Relaxed structures: P42/mmc PtS(101) on Cmc21 Y3GaO6(110)

3 cells of PtS(101) on 2 of Y3GaO6(110), with [10-1] along [1-10]; the film is strained by +3.5% and +0.5% in the plane and −1.6% along its normal. The learned potential PET-MAD placed the film on the substrate, for up to three pairs of terminations. DFT then relaxed up to 6 Å on each side of the interface, with the rest of the substrate held and the rest of the film rigid, and the same atoms of each slab alone.

The interface (12 Ga, 72 O, 48 Pt, 48 S and 36 Y atoms), relaxed in r2SCAN+rVV10:
216
Lattice="0 7.0733 0 -10.7917 0 0 0 0 57.6" pbc="T T F"
O -9.279 6.769 7.107
O -3.883 6.769 7.107
O -9.419 2.819 7.349
O -4.023 2.819 7.349
Y -8.536 4.748 7.387
Y -3.14 4.748 7.387
Ga -8.586 1.254 7.839
Ga -3.191 1.254 7.839
O -6.8 1.378 8.169
O -1.404 1.378 8.169
O -6.862 4.736 8.652
O -1.466 4.736 8.652
Y -5.616 6.663 8.764
Y -0.22 6.663 8.764
O -9.616 4.93 9.21
O -4.22 4.93 9.21
Y -5.439 3.001 9.296
Y -0.043 3.001 9.296
O -9.523 1.089 9.528
O -4.128 1.089 9.528
O -6.798 6.801 10.661
O -1.402 6.801 10.661
Y -8.102 4.803 10.825
Y -2.706 4.803 10.825
O -6.875 2.923 11.034
O -1.479 2.923 11.034
O -9.578 3.186 11.333
O -4.182 3.186 11.333
Y -8.356 1.34 11.434
Y -2.96 1.34 11.434
O -9.396 6.394 12.049
O -4 6.394 12.049
Ga -5.814 6.576 12.211
Ga -0.419 6.576 12.211
O -6.783 5.096 12.815
O -1.387 5.096 12.815
Y -5.646 3.146 12.938
Y -0.25 3.146 12.938
O -6.591 0.837 13.275
O -1.195 0.837 13.275
O -9.289 1.512 13.813
O -3.893 1.512 13.813
Y -8.344 6.276 14.15
Y -2.948 6.276 14.15
O -9.481 4.327 14.273
O -4.085 4.327 14.273
Ga -8.512 2.847 14.877
Ga -3.117 2.847 14.877
O -6.692 3.04 15.031
O -1.296 3.04 15.031
Y -5.646 1.023 15.601
Y -0.25 1.023 15.601
O -6.874 6.235 15.769
O -1.478 6.235 15.769
O -9.572 6.527 16.002
O -4.176 6.527 16.002
Y -5.396 4.613 16.285
Y 0 4.613 16.285
O -9.481 2.587 16.455
O -4.085 2.587 16.455
O -6.783 1.337 17.529
O -1.387 1.337 17.529
Y -8.094 6.385 17.698
Y -2.698 6.385 17.698
O -6.874 4.471 17.982
O -1.478 4.471 17.982
O -9.572 4.762 18.214
O -4.176 4.762 18.214
Y -8.344 2.901 18.383
Y -2.948 2.901 18.383
O -9.39 0.884 18.953
O -3.994 0.884 18.953
Ga -5.814 1.077 19.107
Ga -0.419 1.077 19.107
O -6.783 6.67 19.71
O -1.387 6.67 19.71
Y -5.646 4.721 19.834
Y -0.25 4.721 19.834
O -6.591 2.412 20.171
O -1.195 2.412 20.171
O -9.289 3.087 20.709
O -3.893 3.087 20.709
Y -8.344 0.778 21.045
Y -2.948 0.778 21.045
O -9.481 5.902 21.169
O -4.085 5.902 21.169
Ga -8.508 4.426 21.74
Ga -3.115 4.414 21.763
O -6.7 4.626 21.912
O -1.301 4.612 21.918
Y -5.671 2.614 22.548
Y -0.24 2.589 22.514
O -1.453 0.69 22.634
O -6.883 0.767 22.702
O -9.552 1.006 22.92
O -4.189 1.032 22.888
Y -10.741 6.181 23.179
Y -5.432 6.193 23.179
O -4.076 4.124 23.35
O -9.514 4.194 23.29
O -1.469 2.907 24.38
Y -2.655 0.752 24.497
O -6.759 3.06 24.488
Y -8.042 0.916 24.691
O -6.923 5.964 24.834
O -1.466 5.953 24.814
O -4.141 6.261 25.108
Y -8.444 4.382 25.235
Y -2.901 4.403 25.215
O -9.588 6.332 25.29
O -9.459 2.424 25.67
Ga -0.439 2.603 25.982
O -6.142 1.113 26.093
O -1.467 1.118 26.25
Ga -5.98 2.892 26.244
Y -5.683 6.117 26.606
Y -0.382 6.375 26.72
O -4.444 3.873 26.774
O -0.856 4.136 26.995
O -7.128 4.158 27.095
S -4.019 1.27 28.383
S -7.653 1.321 28.524
S -0.383 1.367 28.703
Pt -4.122 3.474 28.948
Pt -7.508 3.533 29.087
Pt -0.538 3.588 29.092
Pt -5.823 0.064 29.304
Pt -2.238 0.053 29.273
Pt -9.402 0.067 29.385
S -7.598 5.735 29.829
S -4.033 5.701 29.758
S -0.463 5.76 29.85
S -4.022 3.047 31.197
S -7.635 3.062 31.286
S -0.427 3.087 31.3
Pt -9.422 1.729 32.001
Pt -5.825 1.72 31.97
Pt -2.231 1.725 31.968
Pt -4.02 5.228 32.011
Pt -7.617 5.253 32.058
Pt -0.454 5.269 32.074
S -4.024 0.393 32.729
S -7.619 0.414 32.755
S -0.442 0.426 32.764
S -7.627 4.825 34.319
S -4.03 4.825 34.319
S -0.432 4.825 34.319
Pt -9.425 3.5 35.029
Pt -5.828 3.5 35.029
Pt -2.231 3.5 35.029
Pt -7.626 7.036 35.029
Pt -4.029 7.036 35.029
Pt -0.432 7.036 35.029
S -7.627 2.174 35.739
S -4.03 2.174 35.739
S -0.432 2.174 35.739
S -7.627 6.55 37.293
S -4.03 6.55 37.293
S -0.432 6.55 37.293
Pt -7.626 1.688 38.003
Pt -4.029 1.688 38.003
Pt -0.432 1.688 38.003
Pt -9.425 5.225 38.004
Pt -5.828 5.225 38.004
Pt -2.231 5.225 38.004
S -7.627 3.899 38.713
S -4.03 3.899 38.713
S -0.432 3.899 38.713
S -7.627 1.202 40.268
S -4.03 1.202 40.268
S -0.432 1.202 40.268
Pt -7.626 3.413 40.977
Pt -4.029 3.413 40.977
Pt -0.432 3.413 40.977
Pt -9.425 6.95 40.978
Pt -5.828 6.95 40.978
Pt -2.231 6.95 40.978
S -7.627 5.624 41.687
S -4.03 5.624 41.687
S -0.432 5.624 41.687
S -7.627 2.927 43.242
S -4.03 2.927 43.242
S -0.432 2.927 43.242
Pt -9.425 1.602 43.952
Pt -5.828 1.602 43.952
Pt -2.231 1.602 43.952
Pt -7.626 5.138 43.951
Pt -4.029 5.138 43.951
Pt -0.432 5.138 43.951
S -7.627 0.276 44.661
S -4.03 0.276 44.661
S -0.432 0.276 44.661
S -7.623 4.692 46.218
S -4.026 4.692 46.218
S -0.429 4.692 46.218
Pt -9.422 3.366 46.913
Pt -5.824 3.366 46.913
Pt -2.227 3.366 46.913
Pt -7.625 6.899 46.929
Pt -4.027 6.899 46.929
Pt -0.43 6.899 46.929
S -7.624 2.041 47.578
S -4.026 2.041 47.578
S -0.429 2.041 47.578
S -7.62 6.467 49.216
S -4.023 6.467 49.216
S -0.425 6.467 49.216
Pt -7.619 1.67 49.784
Pt -4.022 1.67 49.784
Pt -0.425 1.67 49.784
Pt -9.421 5.098 49.809
Pt -5.823 5.098 49.809
Pt -2.226 5.098 49.809
S -7.621 3.796 50.533
S -4.024 3.796 50.533
S -0.427 3.796 50.533

The strained slab of P42/mmc PtS(101) alone (48 Pt and 48 S atoms), relaxed in r2SCAN+rVV10:
96
Lattice="0 7.0733 0 -10.7917 0 0 0 0 35.84" pbc="T T F"
S -7.629 1.298 6.88
S -4.032 1.298 6.88
S -0.435 1.298 6.88
Pt -9.428 0.013 7.641
Pt -5.83 0.013 7.641
Pt -2.233 0.013 7.641
Pt -7.629 3.413 7.609
Pt -4.032 3.413 7.609
Pt -0.435 3.413 7.609
S -7.629 5.697 8.204
S -4.032 5.697 8.204
S -0.435 5.697 8.204
S -7.631 3.017 9.791
S -4.033 3.017 9.791
S -0.436 3.017 9.791
Pt -9.429 1.662 10.408
Pt -5.832 1.662 10.408
Pt -2.235 1.662 10.408
Pt -7.631 5.216 10.471
Pt -4.034 5.216 10.471
Pt -0.437 5.216 10.471
S -7.631 0.352 11.173
S -4.034 0.352 11.173
S -0.436 0.352 11.173
S -7.633 4.795 12.749
S -4.036 4.795 12.749
S -0.439 4.795 12.749
Pt -9.432 3.47 13.46
Pt -5.834 3.47 13.46
Pt -2.237 3.47 13.46
Pt -7.632 7.006 13.459
Pt -4.035 7.006 13.459
Pt -0.438 7.006 13.459
S -7.633 2.144 14.169
S -4.036 2.144 14.169
S -0.439 2.144 14.169
S -7.633 6.52 15.724
S -4.036 6.52 15.724
S -0.439 6.52 15.724
Pt -7.632 1.657 16.433
Pt -4.035 1.657 16.433
Pt -0.438 1.657 16.433
Pt -9.432 5.195 16.434
Pt -5.834 5.195 16.434
Pt -2.237 5.195 16.434
S -7.633 3.869 17.143
S -4.036 3.869 17.143
S -0.439 3.869 17.143
S -7.633 1.172 18.698
S -4.036 1.172 18.698
S -0.439 1.172 18.698
Pt -7.632 3.382 19.408
Pt -4.035 3.382 19.408
Pt -0.438 3.382 19.408
Pt -9.432 6.92 19.408
Pt -5.834 6.92 19.408
Pt -2.237 6.92 19.408
S -7.633 5.594 20.118
S -4.036 5.594 20.118
S -0.439 5.594 20.118
S -7.633 2.897 21.672
S -4.036 2.897 21.672
S -0.439 2.897 21.672
Pt -9.432 1.572 22.382
Pt -5.834 1.572 22.382
Pt -2.237 1.572 22.382
Pt -7.632 5.107 22.382
Pt -4.035 5.107 22.382
Pt -0.438 5.107 22.382
S -7.633 0.246 23.092
S -4.036 0.246 23.092
S -0.439 0.246 23.092
S -7.629 4.662 24.648
S -4.032 4.662 24.648
S -0.435 4.662 24.648
Pt -9.428 3.335 25.343
Pt -5.831 3.335 25.343
Pt -2.233 3.335 25.343
Pt -7.631 6.869 25.36
Pt -4.034 6.869 25.36
Pt -0.436 6.869 25.36
S -7.63 2.01 26.008
S -4.032 2.01 26.008
S -0.435 2.01 26.008
S -7.626 6.437 27.646
S -4.029 6.437 27.646
S -0.432 6.437 27.646
Pt -7.625 1.639 28.214
Pt -4.028 1.639 28.214
Pt -0.431 1.639 28.214
Pt -9.427 5.067 28.239
Pt -5.83 5.067 28.239
Pt -2.232 5.067 28.239
S -7.627 3.765 28.964
S -4.03 3.765 28.964
S -0.433 3.765 28.964
